Relaxed structures: I4/mcm Mo5Si3(101) on R3m GeTe(11-20)

2 cells of Mo5Si3(101) on 4 of GeTe(11-20), with [11-1] along [1-100]; the film is strained by +2.5% and −2.8% in the plane and +0.2% along its normal. The learned potential PET-MAD placed the film on the substrate, for up to three pairs of terminations. DFT then relaxed up to 6 Å on each side of the interface, with the rest of the substrate held and the rest of the film rigid, and the same atoms of each slab alone.

The interface (44 Ge, 60 Mo, 36 Si and 44 Te atoms), relaxed in r2SCAN+rVV10:
184
Lattice="-4.0385 6.0019 0 -13.2395 -6.0019 0 0 0 48" pbc="T T F"
Te -13.454 -3.241 6.596
Te -9.135 -3.241 6.596
Te -8.854 2.761 6.596
Te -4.534 2.761 6.596
Ge -13.258 0.068 6.865
Ge -8.939 0.068 6.865
Ge -4.619 0.068 6.865
Ge -0.3 0.068 6.865
Ge -11.16 -3.065 8.476
Ge -6.84 -3.065 8.476
Ge -6.559 2.937 8.476
Ge -2.24 2.937 8.476
Te -15.475 -0.219 8.669
Te -11.156 -0.219 8.669
Te -6.836 -0.219 8.669
Te -2.517 -0.219 8.669
Te -13.417 -3.207 10.863
Te -9.098 -3.207 10.863
Ge -13.045 0.078 10.942
Ge -8.726 0.078 10.942
Ge -4.406 0.078 10.942
Ge -0.087 0.078 10.942
Te -8.817 2.795 10.863
Te -4.497 2.795 10.863
Ge -10.958 -3.014 12.926
Te -15.426 -0.207 12.926
Te -11.106 -0.207 12.926
Te -6.787 -0.207 12.926
Te -2.467 -0.207 12.926
Ge -10.677 2.988 12.926
Ge -6.358 2.988 12.926
Ge -2.038 2.988 12.926
Te -13.407 -3.208 15.015
Te -9.087 -3.208 15.015
Ge -12.977 -0.013 15.015
Ge -8.658 -0.013 15.015
Ge -4.338 -0.013 15.015
Te -8.806 2.794 15.015
Te -4.487 2.794 15.015
Ge -4.057 5.989 15.015
Ge -10.958 -3.014 17.103
Te -15.426 -0.207 17.103
Te -11.106 -0.207 17.103
Te -6.787 -0.207 17.103
Te -2.467 -0.207 17.103
Ge -10.677 2.988 17.103
Ge -6.358 2.988 17.103
Ge -2.038 2.988 17.103
Te -13.407 -3.208 19.191
Te -9.087 -3.208 19.191
Ge -12.977 -0.013 19.191
Ge -8.658 -0.013 19.191
Ge -4.338 -0.013 19.191
Te -8.806 2.794 19.191
Te -4.487 2.794 19.191
Ge -4.057 5.989 19.191
Ge -10.958 -3.014 21.279
Te -15.426 -0.207 21.279
Te -11.106 -0.207 21.279
Te -6.787 -0.207 21.279
Te -2.467 -0.207 21.279
Ge -10.677 2.988 21.279
Ge -6.358 2.988 21.279
Ge -2.038 2.988 21.279
Te -13.367 -3.161 23.33
Te -9.145 -3.171 23.399
Ge -17.237 -0.001 23.401
Te -8.821 2.824 23.373
Te -4.433 2.813 23.369
Ge -13.094 -0.044 23.53
Ge -8.765 -0.029 23.505
Ge -4.459 -0.039 23.497
Ge -11.112 -2.9 25.343
Ge -6.803 -2.899 25.28
Ge -6.425 2.988 25.329
Te -2.391 -0.221 25.436
Te -15.437 -0.138 25.43
Te -11.117 -0.119 25.442
Ge -2.16 3.118 25.358
Te -6.8 -0.136 25.458
Te -8.822 2.966 27.243
Te -4.447 2.751 27.369
Te -9.338 -2.906 27.601
Ge -3.593 -0.731 27.79
Te -13.965 -2.506 27.935
Ge -8.595 0.047 28.229
Ge -12.514 0.165 28.467
Ge -4.604 5.334 28.599
Mo -11.458 -2.116 29.242
Mo -4.917 0.866 29.234
Mo -15.401 -0.599 29.728
Mo -8.798 2.336 29.846
Mo -9.37 -4.169 30.226
Mo -4.086 3.276 30.204
Si -12.006 -4.254 30.314
Si -9.162 -1.665 30.268
Si -5.388 -1.319 30.294
Mo -2.819 -1.124 30.294
Mo -10.576 0.393 30.3
Si -2.588 1.312 30.257
Mo -14.213 -2.828 30.613
Mo -7.424 0.138 30.552
Si -6.447 2.434 30.746
Si -13.077 -0.619 30.844
Mo -7.171 -2.888 31.191
Mo -0.51 0.15 31.192
Mo -11.299 -2.19 31.875
Mo -4.662 0.782 31.923
Si -15.973 -1.446 32.113
Si -9.384 1.564 32.284
Mo -11.74 0.629 32.548
Mo -14.869 0.752 32.496
Mo -5.103 3.633 32.525
Mo -8.239 3.76 32.518
Si -13.039 -3.886 32.594
Si -6.425 -0.908 32.599
Mo -9.085 -0.877 32.762
Mo -2.486 2.134 32.76
Si -9.241 -3.338 32.915
Si -2.603 -0.335 32.921
Mo -13.702 -1.507 33.346
Mo -7.047 1.485 33.327
Mo -0.3 0.073 34.046
Mo -6.921 -2.923 34.057
Si -11.345 -1.111 34.415
Si -4.72 1.893 34.405
Mo -11.494 -3.565 34.648
Mo -4.875 -0.559 34.659
Si -14.143 -3.567 34.772
Si -7.523 -0.566 34.772
Mo -12.857 0.933 34.774
Mo -6.237 3.934 34.774
Mo -9.77 0.794 34.88
Mo -3.15 3.795 34.88
Si -15.272 -0.022 35.154
Si -8.652 2.979 35.154
Mo -9.31 -2.248 35.523
Mo -2.69 0.752 35.523
Mo -13.446 -1.575 36.208
Mo -6.827 1.426 36.208
Si -11.518 2.205 36.576
Si -4.898 5.206 36.576
Mo -12.978 -4.618 36.846
Mo -6.358 -1.617 36.846
Si -8.63 -0.254 36.936
Mo -13.928 1.25 36.948
Si -2.01 2.747 36.936
Mo -7.308 4.251 36.948
Mo -11.257 -0.243 37.068
Mo -4.637 2.758 37.068
Si -11.416 -2.679 37.299
Si -4.796 0.322 37.299
Mo -15.831 -0.891 37.718
Mo -9.211 2.11 37.718
Mo -9.066 -2.301 38.387
Mo -2.446 0.7 38.387
Si -13.499 -0.526 38.783
Si -6.879 2.475 38.783
Mo -13.688 -2.963 38.944
Mo -7.069 0.038 38.944
Mo -11.001 -4.403 39.145
Mo -4.382 -1.402 39.145
Si -9.755 0.061 39.111
Si -3.135 3.062 39.111
Mo -11.963 1.411 39.236
Mo -5.344 4.412 39.236
Si -13.35 -5.431 39.477
Si -6.73 -2.43 39.477
Mo -11.454 -1.644 39.916
Mo -4.835 1.357 39.916
Mo -15.573 -1.005 40.483
Mo -8.954 1.996 40.483
Si -9.687 -3.129 41.026
Mo -8.462 -0.939 40.957
Si -3.067 -0.128 41.026
Mo -1.842 2.062 40.957
Mo -13.3 0.421 41.214
Mo -6.68 3.422 41.214
Mo -12.116 -4.171 41.259
Mo -5.496 -1.17 41.259
Si -10.745 0.376 41.382
Si -4.125 3.377 41.382
Si -13.478 -2.075 41.496
Si -6.858 0.926 41.496

The strained slab of I4/mcm Mo5Si3(101) alone (60 Mo and 36 Si atoms), relaxed in r2SCAN+rVV10:
96
Lattice="-4.0385 6.0019 0 -13.2395 -6.0019 0 0 0 25.6" pbc="T T F"
Mo -11.452 -2.035 6.743
Mo -4.832 0.967 6.743
Si -9.07 -1.557 7.332
Mo -15.43 -0.606 7.276
Si -2.45 1.444 7.332
Mo -8.81 2.394 7.275
Si -12.095 -4.236 7.527
Si -5.475 -1.235 7.527
Mo -10.563 0.435 7.685
Mo -3.943 3.436 7.685
Mo -9.486 -4.011 7.805
Mo -2.867 -1.01 7.805
Si -13.007 -0.431 7.875
Si -6.387 2.57 7.875
Mo -14.15 -2.667 7.984
Mo -7.53 0.334 7.984
Mo -7.208 -2.808 8.529
Mo -0.588 0.193 8.529
Mo -11.31 -2.103 9.189
Mo -4.691 0.898 9.189
Si -16.019 -1.358 9.632
Si -9.399 1.643 9.632
Mo -14.886 0.829 9.839
Mo -8.266 3.83 9.839
Si -13.077 -3.827 9.924
Si -6.457 -0.826 9.924
Mo -11.769 0.666 9.873
Mo -5.149 3.667 9.873
Mo -9.108 -0.82 10.081
Mo -2.488 2.18 10.081
Si -9.258 -3.273 10.31
Si -2.638 -0.272 10.31
Mo -13.7 -1.457 10.69
Mo -7.08 1.544 10.69
Mo -6.95 -2.872 11.389
Mo -0.33 0.129 11.389
Si -11.361 -1.057 11.756
Si -4.741 1.944 11.756
Mo -11.534 -3.511 11.995
Mo -4.914 -0.51 11.995
Si -14.17 -3.516 12.119
Si -7.55 -0.515 12.119
Mo -12.884 0.985 12.121
Mo -6.265 3.986 12.121
Mo -9.797 0.846 12.227
Mo -3.177 3.847 12.227
Si -15.299 0.029 12.5
Si -8.679 3.03 12.5
Mo -9.337 -2.197 12.869
Mo -2.717 0.804 12.869
Mo -13.473 -1.523 13.554
Mo -6.854 1.478 13.554
Si -11.545 2.257 13.923
Si -4.925 5.258 13.923
Mo -13.005 -4.566 14.192
Mo -6.385 -1.565 14.192
Si -8.657 -0.203 14.283
Mo -13.955 1.302 14.294
Si -2.037 2.798 14.283
Mo -7.335 4.303 14.294
Mo -11.284 -0.192 14.414
Mo -4.664 2.809 14.414
Si -11.443 -2.627 14.645
Si -4.823 0.374 14.645
Mo -15.858 -0.839 15.064
Mo -9.238 2.162 15.064
Mo -9.093 -2.249 15.733
Mo -2.473 0.752 15.733
Si -13.526 -0.474 16.129
Si -6.906 2.527 16.129
Mo -13.715 -2.911 16.291
Mo -7.096 0.089 16.291
Mo -11.029 -4.352 16.492
Mo -4.409 -1.351 16.492
Si -9.782 0.112 16.458
Si -3.162 3.113 16.458
Mo -11.991 1.462 16.582
Mo -5.371 4.463 16.582
Si -13.377 -5.38 16.824
Si -6.757 -2.379 16.824
Mo -11.481 -1.592 17.263
Mo -4.862 1.409 17.263
Mo -15.6 -0.954 17.83
Mo -8.981 2.047 17.83
Mo -8.489 -0.887 18.304
Mo -1.869 2.114 18.304
Si -9.714 -3.078 18.373
Si -3.094 -0.076 18.373
Mo -12.143 -4.12 18.605
Mo -5.523 -1.119 18.605
Mo -13.327 0.473 18.56
Mo -6.707 3.474 18.56
Si -10.772 0.427 18.728
Si -4.152 3.428 18.728
Si -13.505 -2.024 18.843
Si -6.885 0.977 18.843

The interface (44 Ge, 60 Mo, 36 Si and 44 Te atoms), relaxed in r2SCAN+rVV10:
184
Lattice="-4.0385 6.0019 0 -13.2395 -6.0019 0 0 0 48" pbc="T T F"
Te -13.454 -3.241 6.565
Te -9.135 -3.241 6.565
Te -8.854 2.761 6.565
Te -4.534 2.761 6.565
Ge -13.258 0.068 6.834
Ge -8.939 0.068 6.834
Ge -4.619 0.068 6.834
Ge -0.3 0.068 6.834
Ge -11.16 -3.065 8.445
Ge -6.84 -3.065 8.445
Ge -6.559 2.937 8.445
Ge -2.24 2.937 8.445
Te -15.475 -0.219 8.639
Te -11.156 -0.219 8.639
Te -6.836 -0.219 8.639
Te -2.517 -0.219 8.639
Te -13.417 -3.207 10.832
Te -9.098 -3.207 10.832
Te -8.817 2.795 10.832
Te -4.497 2.795 10.832
Ge -13.045 0.078 10.911
Ge -8.726 0.078 10.911
Ge -4.406 0.078 10.911
Ge -0.087 0.078 10.911
Ge -10.958 -3.014 12.895
Te -15.426 -0.207 12.895
Te -11.106 -0.207 12.895
Te -6.787 -0.207 12.895
Te -2.467 -0.207 12.895
Ge -10.677 2.988 12.895
Ge -6.358 2.988 12.895
Ge -2.038 2.988 12.895
Te -13.407 -3.208 14.984
Te -9.087 -3.208 14.984
Ge -12.977 -0.013 14.984
Ge -8.658 -0.013 14.984
Ge -4.338 -0.013 14.984
Te -8.806 2.794 14.984
Te -4.487 2.794 14.984
Ge -4.057 5.989 14.984
Ge -10.958 -3.014 17.072
Te -15.426 -0.207 17.072
Te -11.106 -0.207 17.072
Te -6.787 -0.207 17.072
Te -2.467 -0.207 17.072
Ge -10.677 2.988 17.072
Ge -6.358 2.988 17.072
Ge -2.038 2.988 17.072
Te -13.407 -3.208 19.16
Te -9.087 -3.208 19.16
Ge -12.977 -0.013 19.16
Ge -8.658 -0.013 19.16
Ge -4.338 -0.013 19.16
Te -8.806 2.794 19.16
Te -4.487 2.794 19.16
Ge -4.057 5.989 19.16
Ge -10.958 -3.014 21.249
Te -15.426 -0.207 21.249
Te -11.106 -0.207 21.249
Te -6.787 -0.207 21.249
Te -2.467 -0.207 21.249
Ge -10.677 2.988 21.249
Ge -6.358 2.988 21.249
Ge -2.038 2.988 21.249
Te -9.14 -3.204 23.317
Ge -4.39 -0.049 23.347
Te -8.821 2.787 23.311
Te -13.381 -3.225 23.425
Ge -13.057 -0.06 23.45
Te -4.43 2.777 23.409
Ge -4.162 5.9 23.427
Ge -8.955 -0.047 23.514
Ge -11.099 -2.933 25.249
Ge -6.729 -2.901 25.218
Te -15.434 -0.262 25.359
Te -11.144 -0.2 25.444
Te -6.723 -0.175 25.431
Ge -6.403 3.012 25.37
Ge -2.066 2.993 25.398
Te -2.433 -0.211 25.474
Te -9.082 2.376 27.243
Ge -4.411 5.445 27.421
Te -4.626 2.802 27.567
Te -13.288 -3.042 27.84
Te -9.192 -3.013 27.862
Ge -6.571 -0.247 28.16
Ge -14.415 0.557 28.34
Ge -3.792 -1.705 28.41
Mo -6.442 -2.45 29.418
Mo -12.853 -5.27 29.456
Mo -11.146 -3.134 29.879
Mo -5.665 4.416 29.853
Mo -4.568 -0.022 30.047
Si -9.785 1.279 30.045
Si -3.106 4.326 30.013
Si -12.474 -1.018 30.058
Mo -12.388 1.452 30.11
Si -5.949 2.01 30.115
Mo -14.176 -2.9 30.441
Mo -7.601 0.113 30.403
Si -2.064 0.852 30.45
Si -8.642 -2.113 30.647
Mo -8.114 3.05 30.912
Mo -14.671 0.059 30.96
Mo -10.444 -0.602 31.582
Mo -3.84 2.406 31.574
Si -5.857 -1.34 31.814
Si -12.413 -4.353 31.902
Mo -10.052 -3.428 32.246
Mo -3.43 -0.438 32.219
Mo -4.351 5.462 32.226
Mo -10.946 2.462 32.29
Si -15.4 -1.903 32.355
Si -8.768 1.097 32.355
Mo -12.711 -1.959 32.512
Mo -6.094 1.057 32.546
Si -5.935 3.525 32.526
Si -12.531 0.506 32.649
Mo -8.08 -1.298 33.119
Mo -1.473 1.689 33.064
Mo -14.881 0.12 33.788
Mo -8.24 3.14 33.772
Si -10.457 -1.698 34.114
Si -3.838 1.299 34.084
Mo -10.313 0.735 34.401
Mo -3.698 3.737 34.403
Mo -8.955 -3.754 34.486
Si -14.286 -2.254 34.516
Mo -2.321 -0.766 34.471
Si -7.669 0.769 34.523
Mo -12.014 -3.615 34.609
Mo -5.393 -0.608 34.584
Si -13.146 -5.791 34.886
Si -6.526 -2.79 34.886
Mo -12.488 -0.564 35.255
Mo -5.868 2.437 35.255
Mo -8.352 -1.237 35.94
Mo -1.732 1.764 35.94
Si -14.318 0.984 36.309
Si -7.699 3.985 36.309
Mo -15.431 -1.201 36.579
Mo -8.811 1.8 36.579
Si -13.164 -2.567 36.666
Si -6.545 0.434 36.666
Mo -11.901 1.938 36.689
Mo -5.282 4.939 36.689
Mo -10.537 -2.565 36.794
Mo -3.917 0.436 36.794
Si -10.364 -0.125 37.058
Si -3.745 2.876 37.058
Mo -12.576 -4.929 37.459
Mo -5.956 -1.928 37.459
Mo -12.704 -0.517 38.083
Mo -6.084 2.484 38.083
Si -8.296 -2.287 38.508
Si -1.676 0.714 38.508
Mo -14.735 -2.843 38.682
Mo -8.116 0.159 38.682
Si -12.051 -2.877 38.843
Si -5.431 0.124 38.843
Mo -10.807 1.623 38.918
Mo -4.188 4.624 38.918
Mo -9.84 -4.233 38.997
Mo -3.221 -1.232 38.997
Si -15.061 -0.398 39.102
Si -8.441 2.603 39.102
Mo -10.331 -1.179 39.657
Mo -3.711 1.822 39.657
Mo -12.808 -4.801 40.3
Mo -6.188 -1.8 40.3
Mo -13.305 -1.805 40.699
Mo -6.686 1.196 40.699
Si -11.966 0.344 40.885
Si -5.346 3.345 40.885
Mo -8.508 -3.22 40.99
Mo -1.889 -0.219 40.99
Mo -16.216 -1.558 41.063
Mo -9.597 1.443 41.063
Si -11.073 -3.063 41.216
Si -8.305 -0.693 41.233
Si -4.453 -0.062 41.216
Si -1.685 2.308 41.233
Mo -14.463 0.506 41.399
Mo -7.843 3.507 41.399

The strained slab of I4/mcm Mo5Si3(101) alone (60 Mo and 36 Si atoms), relaxed in r2SCAN+rVV10:
96
Lattice="-4.0385 6.0019 0 -13.2395 -6.0019 0 0 0 25.6" pbc="T T F"
Mo -12.891 -5.239 6.955
Mo -6.271 -2.238 6.955
Si -12.476 -1.086 7.124
Si -5.857 1.914 7.124
Si -9.737 1.319 7.155
Si -3.117 4.32 7.155
Mo -11.159 -3.235 7.256
Mo -4.539 -0.234 7.256
Mo -12.326 1.428 7.427
Mo -5.707 4.428 7.427
Si -8.78 -2.123 7.454
Si -2.16 0.878 7.455
Mo -14.121 -2.961 7.654
Mo -7.502 0.04 7.654
Mo -14.606 0.015 8.075
Mo -7.986 3.016 8.075
Mo -10.427 -0.622 8.729
Mo -3.807 2.379 8.729
Si -12.339 -4.363 9.236
Si -5.719 -1.362 9.236
Mo -9.973 -3.4 9.421
Mo -3.354 -0.4 9.421
Mo -10.921 2.473 9.445
Mo -4.302 5.474 9.445
Si -15.359 -1.916 9.531
Si -8.74 1.085 9.531
Mo -12.672 -1.927 9.678
Mo -6.053 1.074 9.678
Si -12.504 0.526 9.871
Si -5.885 3.527 9.871
Mo -8.078 -1.312 10.287
Mo -1.458 1.689 10.287
Mo -14.827 0.119 10.965
Mo -8.207 3.12 10.965
Si -10.436 -1.684 11.296
Si -3.816 1.317 11.296
Mo -10.272 0.743 11.585
Mo -3.652 3.744 11.585
Mo -8.912 -3.734 11.695
Si -14.24 -2.251 11.704
Mo -2.293 -0.733 11.695
Si -7.621 0.75 11.704
Mo -11.965 -3.603 11.815
Mo -5.345 -0.602 11.815
Si -13.108 -5.783 12.086
Si -6.488 -2.782 12.086
Mo -12.45 -0.556 12.455
Mo -5.83 2.445 12.455
Mo -8.313 -1.229 13.14
Mo -1.694 1.772 13.14
Si -14.28 0.992 13.509
Si -7.66 3.993 13.509
Mo -15.392 -1.193 13.779
Mo -8.773 1.808 13.779
Si -13.126 -2.559 13.865
Si -6.506 0.442 13.865
Mo -11.863 1.946 13.888
Mo -5.243 4.947 13.888
Mo -10.498 -2.557 13.994
Mo -3.879 0.444 13.994
Si -10.326 -0.117 14.257
Si -3.706 2.884 14.257
Mo -12.538 -4.92 14.658
Mo -5.918 -1.919 14.658
Mo -12.665 -0.508 15.283
Mo -6.046 2.493 15.283
Si -8.258 -2.279 15.707
Si -1.638 0.722 15.707
Mo -14.697 -2.834 15.881
Mo -8.077 0.167 15.881
Si -12.013 -2.869 16.043
Si -5.393 0.132 16.043
Mo -10.769 1.631 16.118
Mo -4.149 4.632 16.118
Mo -9.802 -4.225 16.197
Mo -3.182 -1.224 16.197
Si -15.023 -0.389 16.302
Si -8.403 2.612 16.302
Mo -10.292 -1.171 16.857
Mo -3.673 1.83 16.857
Mo -12.77 -4.793 17.499
Mo -6.15 -1.792 17.499
Mo -13.267 -1.797 17.898
Mo -6.647 1.204 17.898
Si -11.928 0.352 18.085
Si -5.308 3.353 18.085
Mo -8.47 -3.211 18.19
Mo -1.85 -0.21 18.19
Mo -16.178 -1.549 18.263
Mo -9.559 1.452 18.263
Si -11.035 -3.055 18.416
Si -8.266 -0.685 18.433
Si -4.415 -0.054 18.416
Si -1.647 2.316 18.433
Mo -14.424 0.514 18.598
Mo -7.804 3.515 18.598

The interface (44 Ge, 60 Mo, 36 Si and 44 Te atoms), relaxed in r2SCAN+rVV10:
184
Lattice="-4.0385 6.0019 0 -13.2395 -6.0019 0 0 0 50.4" pbc="T T F"
Te -13.454 -3.241 7.619
Te -9.135 -3.241 7.619
Te -8.854 2.761 7.619
Te -4.534 2.761 7.619
Ge -13.258 0.068 7.888
Ge -8.939 0.068 7.888
Ge -4.619 0.068 7.888
Ge -0.3 0.068 7.888
Ge -11.16 -3.065 9.499
Ge -6.84 -3.065 9.499
Ge -6.559 2.937 9.499
Ge -2.24 2.937 9.499
Te -15.475 -0.219 9.692
Te -11.156 -0.219 9.692
Te -6.836 -0.219 9.692
Te -2.517 -0.219 9.692
Te -13.417 -3.207 11.885
Te -9.098 -3.207 11.885
Te -8.817 2.795 11.885
Te -4.497 2.795 11.885
Ge -13.045 0.078 11.964
Ge -8.726 0.078 11.964
Ge -4.406 0.078 11.964
Ge -0.087 0.078 11.964
Ge -10.958 -3.014 13.949
Te -15.426 -0.207 13.949
Te -11.106 -0.207 13.949
Te -6.787 -0.207 13.949
Te -2.467 -0.207 13.949
Ge -10.677 2.988 13.949
Ge -6.358 2.988 13.949
Ge -2.038 2.988 13.949
Te -13.407 -3.208 16.037
Te -9.087 -3.208 16.037
Ge -12.977 -0.013 16.037
Ge -8.658 -0.013 16.037
Ge -4.338 -0.013 16.037
Te -8.806 2.794 16.037
Te -4.487 2.794 16.037
Ge -4.057 5.989 16.037
Ge -10.958 -3.014 18.125
Te -15.426 -0.207 18.125
Te -11.106 -0.207 18.125
Te -6.787 -0.207 18.125
Te -2.467 -0.207 18.125
Ge -10.677 2.988 18.125
Ge -6.358 2.988 18.125
Ge -2.038 2.988 18.125
Te -13.407 -3.208 20.214
Te -9.087 -3.208 20.214
Ge -12.977 -0.013 20.214
Ge -8.658 -0.013 20.214
Ge -4.338 -0.013 20.214
Te -8.806 2.794 20.214
Te -4.487 2.794 20.214
Ge -4.057 5.989 20.214
Ge -10.958 -3.014 22.302
Te -15.426 -0.207 22.302
Te -11.106 -0.207 22.302
Te -6.787 -0.207 22.302
Te -2.467 -0.207 22.302
Ge -10.677 2.988 22.302
Ge -6.358 2.988 22.302
Ge -2.038 2.988 22.302
Te -13.439 -3.169 24.362
Te -9.045 -3.219 24.356
Ge -12.938 -0.05 24.405
Ge -4.402 -0.057 24.373
Ge -0.086 0.008 24.416
Te -4.55 2.78 24.422
Te -8.716 2.762 24.491
Ge -8.736 -0.104 24.56
Ge -10.832 2.864 26.283
Ge -11.043 -2.93 26.352
Ge -6.441 2.987 26.419
Ge -2.181 3.091 26.394
Te -6.743 -0.336 26.544
Te -11.075 -0.194 26.465
Te -15.528 -0.106 26.523
Te -2.492 -0.231 26.553
Te -13.422 -2.897 28.25
Ge -13.406 -5.577 28.429
Te -9.171 -3.172 28.478
Ge -8.708 -0.44 28.49
Te -9.243 2.5 28.695
Ge -4.118 -0.915 28.914
Te -3.973 3.238 29.067
Ge -12.813 0.037 30.326
Mo -14.665 -2.136 30.618
Mo -11.167 2.198 30.74
Mo -4.546 5.31 30.688
Si -12.155 -2.321 30.847
Si -5.673 0.812 30.762
Mo -8.217 0.863 30.752
Si -8.313 -1.581 30.904
Si -1.681 1.449 30.87
Mo -9.98 -3.525 31.159
Mo -3.356 -0.447 31.201
Si -15.292 0.276 31.19
Si -8.394 3.307 31.382
Mo -10.507 -0.545 31.742
Mo -3.862 2.416 31.695
Mo -12.902 -4.187 32.39
Mo -6.26 -1.2 32.35
Si -5.656 4.048 32.629
Si -12.234 1.05 32.787
Mo -9.892 2.017 32.943
Mo -13.376 -1.149 33.007
Mo -16.533 -1.022 32.975
Mo -6.769 1.845 32.989
Si -11.181 -2.515 33.118
Si -4.59 0.513 33.107
Si -15.02 -3.05 33.224
Mo -8.526 -2.532 33.3
Mo -1.877 0.482 33.315
Si -8.36 -0.071 33.357
Mo -14.548 1.097 33.809
Mo -7.926 4.13 33.85
Mo -10.675 -0.455 34.526
Mo -4.066 2.544 34.562
Si -12.874 -5.288 34.854
Si -6.259 -2.283 34.851
Mo -6.11 0.146 35.148
Mo -12.735 -2.849 35.158
Mo -15.415 -1.36 35.216
Mo -8.796 1.672 35.222
Si -10.094 -2.838 35.282
Si -3.468 0.182 35.279
Mo -11.861 1.799 35.374
Mo -5.248 4.793 35.353
Si -13.022 -0.388 35.623
Si -6.399 2.611 35.63
Mo -8.285 -1.151 36.007
Mo -1.665 1.85 36.007
Mo -10.768 -4.826 36.692
Mo -4.148 -1.825 36.692
Si -10.115 0.397 37.06
Si -3.495 3.398 37.06
Mo -11.227 -1.788 37.33
Mo -4.607 1.212 37.33
Si -8.981 -3.149 37.441
Mo -14.318 -1.648 37.442
Si -2.361 -0.148 37.441
Mo -7.698 1.353 37.442
Mo -17.006 -0.149 37.55
Mo -10.386 2.852 37.55
Si -12.794 -3.701 37.765
Si -6.174 -0.7 37.765
Mo -12.403 0.493 38.196
Mo -5.784 3.494 38.196
Mo -8.494 -1.099 38.852
Mo -1.874 1.902 38.852
Si -14.723 0.125 39.248
Si -8.103 3.126 39.248
Mo -10.531 -3.426 39.481
Mo -3.912 -0.425 39.481
Si -7.872 -3.466 39.617
Mo -13.181 -1.964 39.643
Si -1.253 -0.465 39.617
Mo -6.561 1.038 39.643
Mo -9.677 1.222 39.727
Mo -3.058 4.223 39.727
Si -10.821 -0.971 39.902
Si -4.201 2.03 39.902
Mo -12.727 -4.744 40.343
Mo -6.108 -1.743 40.343
Mo -12.657 0.552 41.034
Mo -6.037 3.553 41.034
Si -14.488 -3.097 41.504
Mo -9.022 -2.332 41.535
Si -7.868 -0.096 41.504
Mo -2.402 0.669 41.535
Mo -11.997 -2.245 41.833
Mo -15.021 -0.689 41.774
Mo -5.377 0.756 41.833
Mo -8.402 2.312 41.774
Si -10.963 2.185 41.97
Si -4.344 5.186 41.97
Si -10.519 -4.242 42.209
Si -3.899 -1.24 42.209
Mo -10.263 -0.179 42.246
Mo -3.644 2.822 42.246
Mo -12.921 -4.619 42.788
Mo -6.301 -1.618 42.788

The strained slab of I4/mcm Mo5Si3(101) alone (60 Mo and 36 Si atoms), relaxed in r2SCAN+rVV10:
96
Lattice="-4.0385 6.0019 0 -13.2395 -6.0019 0 0 0 25.6" pbc="T T F"
Si -8.332 -1.645 6.701
Si -1.712 1.355 6.701
Si -12.254 -2.098 6.877
Si -5.634 0.903 6.877
Mo -11.002 2.239 6.953
Mo -4.381 5.239 6.953
Mo -14.809 -2.188 7.074
Mo -8.189 0.813 7.074
Si -15.142 0.315 7.235
Si -8.522 3.316 7.235
Mo -10.005 -3.43 7.274
Mo -3.386 -0.429 7.274
Mo -10.396 -0.562 7.783
Mo -3.776 2.439 7.783
Mo -12.936 -4.187 8.315
Mo -6.316 -1.186 8.315
Si -12.282 1.024 8.659
Si -5.662 4.026 8.658
Mo -16.527 -0.979 9.046
Mo -9.907 2.022 9.046
Si -11.254 -2.49 9.146
Mo -13.42 -1.124 9.058
Si -4.635 0.51 9.146
Mo -6.8 1.877 9.058
Mo -8.552 -2.529 9.284
Mo -1.932 0.472 9.284
Si -14.974 -3.084 9.517
Si -8.354 -0.083 9.517
Mo -14.574 1.132 9.827
Mo -7.954 4.133 9.828
Mo -10.694 -0.459 10.569
Mo -4.074 2.542 10.569
Si -12.902 -5.265 10.91
Si -6.282 -2.264 10.91
Mo -12.755 -2.849 11.186
Mo -6.135 0.152 11.186
Si -10.103 -2.833 11.314
Mo -15.428 -1.309 11.313
Si -3.483 0.168 11.314
Mo -8.809 1.692 11.313
Mo -11.885 1.811 11.382
Mo -5.265 4.812 11.382
Si -13.026 -0.372 11.681
Si -6.406 2.629 11.681
Mo -8.311 -1.143 12.054
Mo -1.692 1.858 12.054
Mo -10.794 -4.817 12.74
Mo -4.175 -1.817 12.74
Si -10.142 0.405 13.108
Si -3.522 3.406 13.108
Mo -11.254 -1.78 13.378
Mo -4.634 1.221 13.378
Si -9.007 -3.141 13.488
Mo -14.345 -1.639 13.489
Si -2.388 -0.14 13.488
Mo -7.725 1.362 13.489
Mo -17.033 -0.141 13.598
Mo -10.413 2.86 13.598
Si -12.82 -3.693 13.813
Si -6.201 -0.692 13.813
Mo -12.43 0.502 14.243
Mo -5.81 3.502 14.243
Mo -8.521 -1.091 14.9
Mo -1.901 1.91 14.9
Si -14.75 0.133 15.296
Si -8.13 3.134 15.296
Mo -10.558 -3.417 15.529
Mo -3.938 -0.417 15.529
Si -7.899 -3.457 15.665
Mo -13.208 -1.955 15.691
Si -1.279 -0.456 15.665
Mo -6.588 1.046 15.691
Mo -9.704 1.231 15.775
Mo -3.084 4.232 15.775
Si -10.847 -0.962 15.95
Si -4.228 2.039 15.95
Mo -12.754 -4.735 16.391
Mo -6.134 -1.734 16.391
Mo -12.683 0.56 17.081
Mo -6.064 3.561 17.081
Si -14.515 -3.089 17.552
Mo -9.048 -2.323 17.583
Si -7.895 -0.088 17.552
Mo -2.429 0.678 17.583
Mo -15.048 -0.681 17.822
Mo -8.428 2.32 17.822
Mo -12.023 -2.236 17.88
Mo -5.404 0.765 17.88
Si -10.99 2.193 18.017
Si -4.37 5.194 18.017
Si -10.546 -4.233 18.256
Si -3.926 -1.232 18.256
Mo -10.29 -0.171 18.294
Mo -3.67 2.83 18.294
Mo -12.947 -4.61 18.835
Mo -6.328 -1.609 18.835
